Relaxed structures from a DFT study of B on Si's site next to interstitial H in SiC (F-43m)

They can include metastable forms and reference structures, such as a clean host or a free molecule. Learned potentials proposed many of the starting structures, and made any amorphous part.

A periodic cell (BC128HSi127), relaxed in HSE06:
257
Lattice="-8.6979 8.6979 8.6979 8.6979 -8.6979 8.6979 8.6979 8.6979 -8.6979" pbc="T T T"
C 7.617 5.46 -5.461
C 11.958 5.435 -5.437
Si 4.35 4.35 -4.35
Si 8.698 4.361 -4.362
Si 6.53 6.53 -4.361
Si 4.361 8.698 -4.362
C 7.611 3.269 -3.27
C 11.962 3.259 -3.26
C 5.44 5.441 -3.269
C 9.786 5.438 -3.265
C 3.269 7.611 -3.27
C 7.613 7.614 -3.266
C 5.438 9.786 -3.265
C 3.259 11.963 -3.26
Si 4.343 2.172 -2.173
Si 8.696 2.178 -2.179
Si 13.051 2.171 -2.171
Si 2.172 4.344 -2.173
Si 10.873 4.348 -2.176
Si 6.524 4.352 -2.18
Si 4.351 6.524 -2.18
Si 8.699 6.525 -2.178
Si 2.178 8.697 -2.179
Si 6.524 8.699 -2.178
Si 4.347 10.874 -2.176
Si 2.17 13.051 -2.171
C 3.249 1.089 -1.079
C 7.609 1.089 -1.089
C 11.957 1.087 -1.088
C 1.088 3.25 -1.079
C 14.157 3.236 -1.08
C 5.436 3.264 -1.09
C 9.784 3.262 -1.089
C 3.263 5.436 -1.09
C 7.611 5.438 -1.09
C 11.967 5.427 -1.086
C 1.089 7.61 -1.089
C 5.437 7.612 -1.09
C 3.262 9.785 -1.089
C 1.087 11.958 -1.088
C 5.427 11.967 -1.086
C 3.236 14.158 -1.08
Si 4.343 0.003 0.003
Si 8.696 0.002 0.002
Si 15.25 2.122 0.004
Si 2.22 2.221 0.015
Si 6.522 2.176 -0.001
Si 10.871 2.175 0
Si 0.003 4.343 0.003
Si 8.698 4.349 -0.002
Si 13.059 4.335 0.001
Si 4.365 4.365 0.001
Si 2.175 6.523 -0.001
Si 6.529 6.529 -0.002
Si 0.001 8.696 0.002
Si 4.349 8.698 -0.002
Si 2.174 10.872 0
Si 4.335 13.059 0.001
Si 2.121 15.251 0.004
H 0.606 0.607 0.607
C 3.249 -1.079 1.089
C 7.609 -1.089 1.09
C 11.957 -1.088 1.087
C 5.436 1.089 1.089
C 9.784 1.088 1.088
C 14.127 1.083 1.083
C -1.079 3.25 1.089
C 3.294 3.295 1.1
C 7.611 3.262 1.085
C 11.96 3.26 1.087
C 1.089 5.436 1.089
C 5.447 5.447 1.087
C 9.786 5.435 1.086
C -1.089 7.61 1.09
C 3.261 7.611 1.085
C 7.614 7.614 1.086
C 1.088 9.785 1.088
C 5.435 9.786 1.086
C -1.088 11.958 1.087
C 3.26 11.961 1.087
C 1.083 14.128 1.083
C 1.231 1.231 1.231
Si 15.25 0.004 2.122
Si 0.004 15.251 2.122
Si 4.343 -2.174 2.173
Si 8.696 -2.179 2.179
Si 13.051 -2.171 2.171
Si 2.22 0.015 2.221
Si 6.522 -0.002 2.176
Si 10.871 -0.001 2.175
Si 0.015 2.221 2.221
Si 4.363 2.184 2.184
Si 8.697 2.174 2.175
Si 13.047 2.172 2.172
Si -2.174 4.344 2.173
Si 10.873 4.349 2.174
Si 2.183 4.364 2.184
Si 6.528 4.351 2.173
Si -0.002 6.523 2.176
Si 4.351 6.528 2.173
Si 8.699 6.524 2.172
Si -2.179 8.697 2.179
Si 2.174 8.698 2.175
Si 6.523 8.7 2.172
Si -0.001 10.872 2.175
Si 4.349 10.873 2.174
Si 2.172 13.048 2.172
Si -2.172 13.051 2.171
C 14.157 -1.081 3.237
C 7.611 -3.271 3.269
C 11.962 -3.26 3.26
C 1.088 -1.079 3.25
C 5.436 -1.09 3.264
C 9.784 -1.089 3.262
C -1.079 1.089 3.25
C 3.294 1.1 3.295
C 7.611 1.085 3.262
C 11.96 1.087 3.26
C 1.1 3.295 3.295
C 5.445 3.267 3.267
C 9.785 3.261 3.262
C 14.133 3.261 3.261
C -1.09 5.436 3.264
C 3.267 5.446 3.267
C 7.613 5.435 3.258
C -3.271 7.611 3.269
C 1.085 7.611 3.262
C 5.434 7.613 3.258
C -1.09 9.785 3.262
C 3.261 9.786 3.262
C -3.26 11.963 3.26
C 1.087 11.961 3.26
Si 2.172 -2.174 4.344
Si 10.873 -2.176 4.348
Si 0.003 0.003 4.343
Si 8.698 -0.002 4.349
Si -2.174 2.172 4.344
Si 10.873 2.174 4.349
Si 8.696 4.347 4.347
Si 6.517 6.518 4.338
Si -0.003 8.698 4.349
Si 4.347 8.697 4.347
Si 8.693 8.694 4.345
Si -2.177 10.874 4.348
Si 2.174 10.873 4.349
Si 4.35 -4.35 4.35
Si 8.698 -4.362 4.361
Si 6.524 -2.18 4.352
Si 4.365 0.001 4.366
Si 2.183 2.184 4.364
Si 6.528 2.173 4.351
Si -4.351 4.35 4.35
Si 0 4.365 4.366
Si 4.35 4.351 4.351
Si -2.18 6.524 4.352
Si 2.172 6.528 4.351
Si -4.363 8.698 4.361
C 11.958 -5.437 5.435
C 5.44 -3.27 5.441
C 9.786 -3.265 5.438
C 3.263 -1.09 5.436
C 7.611 -1.09 5.438
C 1.089 1.089 5.436
C 5.447 1.087 5.448
C 9.786 1.085 5.435
C -1.09 3.264 5.436
C 3.267 3.267 5.446
C 7.613 3.258 5.435
C -3.27 5.441 5.441
C 1.087 5.447 5.448
C 5.434 5.434 5.434
C 9.781 5.436 5.436
C -1.091 7.612 5.438
C 3.257 7.613 5.435
C 7.599 7.599 5.419
C -3.266 9.786 5.438
C 1.085 9.786 5.435
C 5.436 9.782 5.437
C 7.617 -5.462 5.46
Si 6.53 -4.361 6.53
Si 4.351 -2.18 6.525
Si 8.699 -2.178 6.525
Si 2.175 -0.002 6.523
Si 6.529 -0.002 6.53
Si -0.002 2.176 6.523
Si 4.351 2.173 6.528
Si 8.699 2.172 6.524
Si 6.517 4.338 6.518
Si -2.18 4.352 6.525
Si 2.172 4.351 6.528
Si -4.361 6.53 6.53
Si -0.003 6.529 6.53
Si 4.338 6.518 6.518
Si 8.675 6.51 6.511
Si -2.178 8.699 6.525
Si 2.171 8.7 6.524
Si 6.51 8.675 6.511
C 7.613 -3.266 7.614
C 1.089 -1.089 7.61
C 5.437 -1.09 7.612
C -1.089 1.089 7.61
C 3.261 1.085 7.611
C 7.614 1.086 7.615
C 1.085 3.262 7.611
C 5.434 3.258 7.613
C -1.091 5.438 7.612
C 3.257 5.435 7.613
C 7.599 5.419 7.599
C -3.266 7.614 7.614
C 1.085 7.614 7.615
C 5.418 7.599 7.599
C 9.659 7.655 7.655
C 7.654 9.659 7.655
B 8.398 8.398 8.399
Si 2.178 -2.179 8.697
Si 6.524 -2.178 8.699
Si 0.001 0.002 8.696
Si 4.349 -0.002 8.698
Si -2.179 2.178 8.697
Si 2.174 2.174 8.698
Si 6.523 2.172 8.7
Si -0.003 4.349 8.698
Si 4.347 4.347 8.697
Si 8.693 4.344 8.694
Si -2.178 6.525 8.699
Si 2.171 6.524 8.7
Si 6.51 6.51 8.675
Si 4.344 8.694 8.694
C 7.654 7.655 9.659
C 5.438 -3.265 9.786
C 3.262 -1.089 9.785
C 1.088 1.088 9.785
C 5.435 1.085 9.786
C -1.09 3.262 9.785
C 3.261 3.261 9.786
C -3.266 5.438 9.786
C 1.085 5.435 9.786
C 5.436 5.436 9.782
Si 4.347 -2.176 10.874
Si 2.174 -0.001 10.872
Si -0.001 2.175 10.872
Si 4.349 2.174 10.873
Si -2.177 4.348 10.874
Si 2.174 4.349 10.873
C 3.259 -3.26 11.963
C 1.087 -1.088 11.958
C -1.088 1.087 11.958
C 3.26 1.087 11.961
C -3.26 3.259 11.963
C 1.087 3.26 11.961
Si 2.172 2.172 13.048
Si 2.17 -2.172 13.052
Si -2.172 2.171 13.052
C 1.083 1.083 14.128
C 3.236 -1.081 14.158
Si 2.121 0.004 15.251
Si 0.004 2.122 15.251

A periodic cell (BC128HSi127), relaxed in DD-r2SCAN (15.3% exact exchange):
257
Lattice="-8.6886 8.6886 8.6886 8.6886 -8.6886 8.6886 8.6886 8.6886 -8.6886" pbc="T T T"
C 7.607 5.453 -5.455
C 11.945 5.429 -5.431
Si 8.688 4.356 -4.357
Si 6.522 6.523 -4.356
Si 4.344 4.345 -4.346
Si 13.033 4.343 -4.343
Si 10.857 6.517 -4.349
Si 6.516 10.859 -4.349
Si 4.341 13.034 -4.343
C 7.602 3.265 -3.266
C 11.948 3.256 -3.256
C 5.433 5.435 -3.266
C 9.774 5.432 -3.261
C 7.604 7.605 -3.262
C 5.431 9.776 -3.261
Si 4.338 2.17 -2.171
Si 8.686 2.176 -2.176
Si 13.036 2.168 -2.169
Si 6.516 4.347 -2.177
Si 10.861 4.343 -2.174
Si 4.346 6.517 -2.177
Si 8.688 6.518 -2.175
Si 2.174 8.687 -2.176
Si 6.516 8.69 -2.175
Si 4.342 10.862 -2.174
C 3.245 1.087 -1.077
C 7.6 1.088 -1.087
C 11.944 1.086 -1.087
C 1.086 3.246 -1.077
C 14.141 3.233 -1.079
C 5.429 3.26 -1.088
C 9.773 3.258 -1.088
C 3.259 5.43 -1.088
C 7.602 5.432 -1.089
C 11.952 5.422 -1.085
C 1.087 7.601 -1.087
C 5.43 7.604 -1.089
C 3.257 9.774 -1.088
C 5.42 11.954 -1.085
C 3.232 14.142 -1.079
Si 4.337 0.003 0.003
Si 8.686 0.002 0.002
Si 15.233 2.12 0.005
Si 2.216 2.217 0.015
Si 6.515 2.173 -0.001
Si 10.859 2.172 0
Si 0.002 4.338 0.003
Si 8.687 4.344 -0.002
Si 13.043 4.331 0.001
Si 4.359 4.36 0.001
Si 2.172 6.516 -0.001
Si 6.521 6.522 -0.002
Si 10.863 6.512 -0.001
Si 0 8.687 0.002
Si 4.343 8.689 -0.002
Si 2.171 10.86 0
Si 6.511 10.864 -0.001
Si 4.33 13.044 0.001
Si 2.119 15.234 0.005
H 0.606 0.606 0.606
C 3.245 -1.078 1.088
C 7.6 -1.088 1.089
C 11.944 -1.087 1.086
C 5.429 1.088 1.088
C 9.773 1.087 1.087
C 14.111 1.082 1.082
C -1.079 3.246 1.088
C 3.289 3.29 1.099
C 7.602 3.258 1.084
C 11.946 3.256 1.086
C 1.086 5.43 1.088
C 5.44 5.441 1.086
C 9.774 5.429 1.085
C -1.089 7.601 1.088
C 3.257 7.603 1.084
C 7.605 7.606 1.085
C 1.085 9.774 1.087
C 5.428 9.775 1.085
C 3.255 11.948 1.086
C 1.081 14.113 1.082
C 1.229 1.23 1.23
Si 15.233 0.004 2.121
Si 0.003 15.234 2.121
Si 4.338 -2.172 2.171
Si 8.686 -2.176 2.176
Si 13.036 -2.169 2.169
Si 2.216 0.015 2.218
Si 6.515 -0.002 2.174
Si 10.859 -0.001 2.173
Si 0.013 2.217 2.218
Si 4.357 2.181 2.182
Si 8.687 2.172 2.172
Si 13.032 2.17 2.17
Si 6.52 4.346 2.171
Si 10.86 4.344 2.172
Si 2.18 4.358 2.182
Si -0.003 6.516 2.174
Si 4.345 6.521 2.171
Si 8.689 6.516 2.17
Si -2.178 8.687 2.176
Si 2.171 8.688 2.172
Si 6.515 8.69 2.17
Si -0.002 10.86 2.173
Si 4.343 10.861 2.172
Si 2.169 13.034 2.17
C 1.086 -1.078 3.247
C 14.141 -1.08 3.234
C -1.079 1.087 3.247
C 7.602 -3.267 3.266
C 11.948 -3.257 3.256
C 5.429 -1.089 3.261
C 9.773 -1.088 3.259
C 3.289 1.098 3.291
C 7.602 1.084 3.258
C 11.946 1.086 3.257
C 1.097 3.29 3.291
C 5.438 3.263 3.264
C 9.774 3.258 3.258
C 14.117 3.257 3.258
C -1.09 5.43 3.261
C 3.262 5.439 3.264
C 7.603 5.429 3.254
C 11.943 5.432 3.261
C 1.083 7.603 3.258
C 5.427 7.604 3.254
C 9.773 7.601 3.257
C -1.09 9.774 3.259
C 3.256 9.775 3.258
C 7.6 9.774 3.257
C 1.084 11.948 3.257
C 5.431 11.944 3.261
Si 6.516 -2.178 4.347
Si 10.861 -2.174 4.344
Si 0.002 0.003 4.339
Si 8.687 -0.003 4.345
Si 13.043 0 4.332
Si 6.52 2.17 4.347
Si 10.86 2.172 4.345
Si 4.345 4.346 4.346
Si 8.686 4.342 4.343
Si -2.179 6.517 4.347
Si 2.169 6.521 4.347
Si 6.509 6.511 4.334
Si 10.856 6.519 4.349
Si -0.004 8.689 4.345
Si 4.341 8.687 4.343
Si 8.683 8.684 4.34
Si -2.175 10.862 4.344
Si 2.17 10.861 4.345
Si 6.518 10.857 4.349
Si 8.688 -4.358 4.356
Si 4.359 0.001 4.361
Si 2.18 2.181 4.359
Si -0.001 4.36 4.361
C 11.945 -5.431 5.43
C 5.433 -3.266 5.435
C 9.774 -3.262 5.433
C 3.259 -1.089 5.431
C 7.602 -1.089 5.432
C 11.952 -1.086 5.422
C 1.086 1.088 5.43
C 5.44 1.086 5.441
C 9.774 1.084 5.429
C -1.09 3.26 5.431
C 3.262 3.263 5.44
C 7.603 3.254 5.429
C 11.943 3.261 5.432
C -3.267 5.434 5.435
C 1.084 5.441 5.441
C 5.427 5.428 5.429
C 9.77 5.43 5.431
C -1.09 7.603 5.432
C 3.253 7.604 5.429
C 7.589 7.591 5.413
C -3.263 9.775 5.433
C 1.083 9.775 5.429
C 5.429 9.771 5.431
C 7.608 -5.455 5.454
Si 6.522 -4.357 6.523
Si 10.857 -4.349 6.517
Si 4.346 -2.178 6.518
Si 8.688 -2.176 6.518
Si 2.172 -0.002 6.516
Si 6.521 -0.003 6.522
Si -0.003 2.173 6.516
Si 4.345 2.17 6.521
Si 8.689 2.169 6.517
Si -2.179 4.347 6.518
Si 2.169 4.346 6.521
Si 6.509 4.333 6.511
Si 10.856 4.349 6.52
Si -4.358 6.523 6.523
Si -0.004 6.522 6.522
Si 4.332 6.511 6.511
Si 8.665 6.503 6.504
Si -2.177 8.69 6.518
Si 2.168 8.69 6.517
Si 6.502 8.666 6.504
C 7.604 -3.263 7.606
C 1.087 -1.088 7.602
C 5.431 -1.089 7.604
C -1.089 1.088 7.602
C 3.257 1.084 7.603
C 7.605 1.084 7.606
C 1.083 3.258 7.603
C 5.427 3.254 7.605
C 9.773 3.256 7.602
C -1.09 5.432 7.604
C 3.253 5.429 7.605
C 7.589 5.413 7.591
C -3.264 7.605 7.606
C 1.083 7.606 7.606
C 5.412 7.591 7.591
C 9.65 7.645 7.645
C 7.643 9.651 7.645
B 8.391 8.393 8.393
Si 6.516 -2.176 8.69
Si 0 0.002 8.687
Si 4.343 -0.003 8.689
Si 2.171 2.172 8.688
Si 6.515 2.169 8.691
Si -0.004 4.344 8.689
Si 4.341 4.342 8.687
Si 8.683 4.34 8.684
Si -2.177 6.518 8.69
Si 2.168 6.516 8.691
Si 6.502 6.503 8.667
Si 4.338 8.684 8.684
C 7.643 7.645 9.652
C 5.431 -3.262 9.776
C 3.257 -1.088 9.775
C 1.085 1.087 9.774
C 5.428 1.084 9.776
C -1.09 3.258 9.775
C 3.256 3.258 9.776
C 7.6 3.256 9.775
C -3.263 5.432 9.776
C 1.083 5.429 9.776
C 5.429 5.43 9.772
Si 6.516 -4.35 10.859
Si 4.342 -2.174 10.863
Si 2.171 -0.001 10.86
Si -0.002 2.172 10.86
Si 4.343 2.172 10.862
Si -2.175 4.343 10.862
Si 2.17 4.344 10.862
Si 6.518 4.349 10.857
C 3.255 1.086 11.948
C 1.084 3.256 11.948
C 5.431 3.261 11.945
C 5.42 -1.086 11.954
Si 4.33 0 13.045
Si 2.169 2.17 13.034
C 3.232 -1.08 14.142
C 1.081 1.082 14.113
Si 2.119 0.004 15.234
Si 0.003 2.12 15.234

A periodic cell (BC128HSi127), relaxed in r2SCAN:
257
Lattice="-8.7133 8.7133 8.7133 8.7133 -8.7133 8.7133 8.7133 8.7133 -8.7133" pbc="T T T"
C 7.629 5.469 -5.47
Si 4.356 4.358 -4.358
Si 8.713 4.368 -4.369
Si 13.07 4.355 -4.355
Si 6.54 6.542 -4.369
Si 10.888 6.535 -4.361
Si 6.534 10.89 -4.361
Si 4.354 13.071 -4.355
C 7.623 3.274 -3.276
C 11.982 3.265 -3.266
C 5.449 5.45 -3.275
C 9.802 5.448 -3.271
C 7.626 7.627 -3.271
C 5.446 9.803 -3.271
Si 4.35 2.176 -2.177
Si 8.711 2.182 -2.182
Si 13.073 2.174 -2.175
Si 6.535 4.359 -2.183
Si 10.892 4.355 -2.18
Si 4.358 6.536 -2.183
Si 8.713 6.536 -2.181
Si 2.181 8.712 -2.182
Si 6.535 8.714 -2.181
Si 4.354 10.893 -2.18
C 3.254 1.09 -1.08
C 7.622 1.091 -1.091
C 11.978 1.089 -1.09
C 14.181 3.243 -1.083
C 1.089 3.256 -1.08
C 5.445 3.269 -1.091
C 9.801 3.268 -1.091
C 3.268 5.446 -1.091
C 7.624 5.447 -1.092
C 11.987 5.437 -1.088
C 1.09 7.623 -1.091
C 5.446 7.625 -1.092
C 3.267 9.802 -1.091
C 5.436 11.988 -1.088
C 3.241 14.182 -1.083
Si 4.35 0.003 0.003
Si 8.71 0.002 0.002
Si 15.276 2.126 0.005
Si 2.222 2.224 0.015
Si 6.533 2.179 -0.001
Si 10.89 2.178 0
Si 13.08 4.343 0.001
Si 0.002 4.351 0.003
Si 4.371 4.372 0.001
Si 8.712 4.357 -0.002
Si 2.178 6.534 -0.001
Si 6.539 6.54 -0.002
Si 10.894 6.531 -0.001
Si 0 8.712 0.002
Si 4.356 8.713 -0.002
Si 2.177 10.891 0
Si 6.53 10.895 -0.001
Si 4.342 13.081 0.001
Si 2.125 15.277 0.005
H 0.605 0.605 0.606
C 3.254 -1.081 1.091
C 7.622 -1.091 1.092
C 11.978 -1.09 1.089
C 5.444 1.091 1.091
C 9.801 1.09 1.09
C 14.152 1.085 1.085
C -1.082 3.256 1.091
C 3.298 3.3 1.102
C 7.623 3.267 1.088
C 11.981 3.266 1.089
C 1.089 5.445 1.091
C 9.802 5.444 1.088
C 5.455 5.456 1.089
C -1.092 7.623 1.092
C 3.266 7.624 1.088
C 7.626 7.627 1.088
C 1.088 9.802 1.09
C 5.443 9.803 1.088
C 3.264 11.982 1.089
C 1.084 14.153 1.085
C 1.232 1.233 1.234
Si 15.276 0.004 2.127
Si 0.003 15.277 2.127
Si 4.35 -2.178 2.177
Si 8.711 -2.183 2.182
Si 13.073 -2.176 2.175
Si 2.222 0.014 2.224
Si 6.533 -0.002 2.18
Si 10.89 -0.001 2.179
Si 0.013 2.223 2.224
Si 4.37 2.187 2.188
Si 8.712 2.178 2.178
Si 13.069 2.176 2.176
Si 2.186 4.371 2.188
Si 6.538 4.359 2.177
Si 10.891 4.357 2.178
Si -0.003 6.534 2.18
Si 4.357 6.539 2.177
Si 8.714 6.535 2.176
Si -2.184 8.712 2.182
Si 2.177 8.713 2.178
Si 6.534 8.715 2.176
Si -0.002 10.891 2.179
Si 4.355 10.892 2.178
Si 2.175 13.071 2.176
C 14.181 -1.083 3.243
C 7.623 -3.276 3.275
C 11.982 -3.266 3.265
C 1.089 -1.081 3.256
C 5.445 -1.092 3.27
C 9.801 -1.092 3.268
C -1.082 1.09 3.256
C 3.298 1.101 3.3
C 7.623 1.087 3.268
C 11.98 1.089 3.266
C 1.1 3.3 3.3
C 5.454 3.273 3.273
C 9.802 3.267 3.268
C 14.157 3.266 3.267
C -1.093 5.446 3.27
C 7.625 5.444 3.264
C 11.977 5.447 3.271
C 3.271 5.455 3.273
C 1.086 7.624 3.268
C 5.443 7.626 3.264
C 9.801 7.623 3.266
C -1.093 9.802 3.268
C 3.266 9.803 3.268
C 7.622 9.802 3.266
C 1.088 11.982 3.266
C 5.446 11.978 3.271
C 3.265 14.158 3.267
Si 13.08 0 4.344
Si 6.528 6.529 4.346
Si 8.713 -4.37 4.369
Si 6.535 -2.184 4.36
Si 10.892 -2.18 4.356
Si 0.002 0.003 4.351
Si 4.371 0.001 4.373
Si 8.712 -0.003 4.357
Si 2.186 2.187 4.371
Si 6.538 2.176 4.359
Si 10.891 2.178 4.357
Si -0.001 4.372 4.373
Si 4.357 4.358 4.359
Si 8.71 4.355 4.355
Si -2.185 6.536 4.36
Si 2.175 6.539 4.359
Si 10.887 6.538 4.362
Si -0.004 8.713 4.357
Si 4.354 8.712 4.355
Si 8.708 8.709 4.352
Si -2.182 10.893 4.356
Si 2.177 10.892 4.357
Si 6.537 10.888 4.362
C 9.802 -3.271 5.448
C 3.268 -1.092 5.446
C 7.624 -1.092 5.448
C 11.986 -1.089 5.438
C 1.09 1.091 5.446
C 9.802 1.087 5.445
C -1.093 3.269 5.446
C 7.625 3.263 5.445
C 11.977 3.27 5.448
C 5.442 5.444 5.444
C 9.798 5.446 5.446
C -1.093 7.625 5.448
C 3.262 7.626 5.445
C 7.611 7.612 5.429
C -3.272 9.803 5.448
C 1.086 9.803 5.445
C 5.444 9.799 5.446
C 7.629 -5.471 5.469
C 5.449 -3.275 5.45
C 5.455 1.089 5.457
C 3.271 3.273 5.455
C -3.277 5.45 5.45
C 1.088 5.456 5.457
Si 6.54 -4.369 6.542
Si 10.888 -4.362 6.536
Si 4.358 -2.184 6.536
Si 8.713 -2.182 6.537
Si 2.178 -0.002 6.535
Si 6.539 -0.003 6.541
Si -0.003 2.179 6.535
Si 4.358 2.176 6.54
Si 8.714 2.176 6.535
Si 6.528 4.346 6.53
Si -2.185 4.359 6.536
Si 2.175 4.359 6.54
Si 10.886 4.361 6.538
Si -4.37 6.542 6.542
Si -0.004 6.54 6.541
Si 4.345 6.529 6.53
Si 8.689 6.522 6.523
Si -2.183 8.714 6.537
Si 2.174 8.715 6.535
Si 6.521 8.691 6.523
C 7.626 -3.272 7.628
C 1.09 -1.091 7.624
C 5.446 -1.092 7.626
C -1.092 1.091 7.624
C 3.266 1.087 7.625
C 7.626 1.087 7.628
C 1.086 3.267 7.625
C 5.443 3.263 7.627
C 9.801 3.266 7.624
C -1.093 5.447 7.626
C 3.262 5.444 7.627
C 7.611 5.428 7.613
C -3.273 7.627 7.628
C 1.086 7.627 7.628
C 5.427 7.612 7.613
C 9.677 7.667 7.667
C 7.666 9.678 7.667
B 8.417 8.418 8.419
Si 6.535 -2.182 8.715
Si 0 0.002 8.712
Si 4.356 -0.003 8.714
Si 2.177 2.178 8.713
Si 6.534 2.176 8.715
Si -0.004 4.357 8.714
Si 4.354 4.355 8.712
Si 8.708 4.352 8.709
Si -2.183 6.536 8.715
Si 2.174 6.535 8.715
Si 6.521 6.522 8.691
Si 4.351 8.709 8.709
C 7.666 7.667 9.679
C 5.446 -3.271 9.804
C 3.267 -1.092 9.803
C 1.088 1.09 9.802
C 5.443 1.087 9.804
C -1.093 3.268 9.803
C 3.266 3.267 9.803
C 7.622 3.266 9.802
C -3.272 5.448 9.804
C 1.086 5.444 9.804
C 5.444 5.446 9.799
Si 6.534 -4.362 10.89
Si 4.354 -2.18 10.894
Si 2.177 -0.001 10.891
Si -0.002 2.178 10.891
Si 4.355 2.178 10.893
Si -2.182 4.355 10.894
Si 2.177 4.357 10.893
Si 6.537 4.361 10.888
C 5.436 -1.089 11.988
C 3.264 1.089 11.982
C 1.088 3.266 11.982
C 5.446 3.27 11.979
Si 4.342 0 13.082
Si 2.175 2.176 13.071
C 3.241 -1.083 14.182
C 1.084 1.085 14.153
C 3.265 3.266 14.158
Si 2.125 0.004 15.278
Si 0.003 2.126 15.278
